Relaxed structures from a DFT study of gaseous TiCpMe2; name: (cyclopentadienyl)dimethyltitanium

They can include metastable forms and fragments. An ion may have rearranged or come apart. Learned potentials proposed many of the starting structures.

The neutral form of TiCpMe2 (7 C, 11 H and 1 Ti atoms, doublet), relaxed in ωB97X-D3(BJ):
19
pbc="F F F"
Ti -0.382 -0.295 0.154
C 0.688 0.919 -1.59
C 1.606 -0.032 -1.075
C 1.877 0.314 0.276
C 1.114 1.467 0.597
C 0.385 1.842 -0.561
H 0.258 0.917 -2.592
H 2.034 -0.874 -1.621
H 2.532 -0.23 0.956
H 1.097 1.979 1.559
H -0.319 2.671 -0.636
C -2.342 -0.114 -0.594
H -2.607 0.673 -1.317
H -3.001 0 0.291
H -2.593 -1.093 -1.049
C -0.106 -1.816 1.593
H 0.179 -1.417 2.584
H 0.654 -2.567 1.313
H -1.073 -2.343 1.712

The cation of TiCpMe2 (7 C, 11 H and 1 Ti atoms, charge +1, singlet), relaxed in ωB97X-D3(BJ):
19
pbc="F F F"
Ti 0.305 0.64 -0.147
C 1.676 -1.181 -0.573
C 1.215 -1.289 0.763
C -0.197 -1.407 0.729
C -0.61 -1.399 -0.638
C 0.55 -1.258 -1.437
H 2.716 -1.057 -0.884
H 1.831 -1.251 1.662
H -0.85 -1.493 1.597
H -1.632 -1.496 -1.002
H 0.57 -1.189 -2.526
C 0.103 1.385 1.71
H 0.63 1.005 2.594
H -0.975 1.486 1.929
H 0.487 2.404 1.455
C -1.264 1.35 -1.192
H -0.92 2.414 -1.163
H -2.218 1.294 -0.641
H -1.418 1.043 -2.235

The anion of TiCpMe2 (7 C, 11 H and 1 Ti atoms, charge -1, triplet), relaxed in ωB97X-D3(BJ):
19
pbc="F F F"
Ti -0.336 -0.234 0.125
C 0.767 0.94 -1.628
C 1.718 0.002 -1.137
C 2.037 0.367 0.195
C 1.29 1.521 0.539
C 0.502 1.88 -0.591
H 0.313 0.935 -2.62
H 2.127 -0.849 -1.685
H 2.695 -0.188 0.867
H 1.311 2.037 1.5
H -0.193 2.719 -0.648
C -2.479 -0.139 -0.469
H -2.734 0.64 -1.217
H -3.125 0.047 0.418
H -2.81 -1.111 -0.895
C -0.258 -1.902 1.605
H -0.937 -1.691 2.46
H 0.737 -2.129 2.039
H -0.625 -2.844 1.142
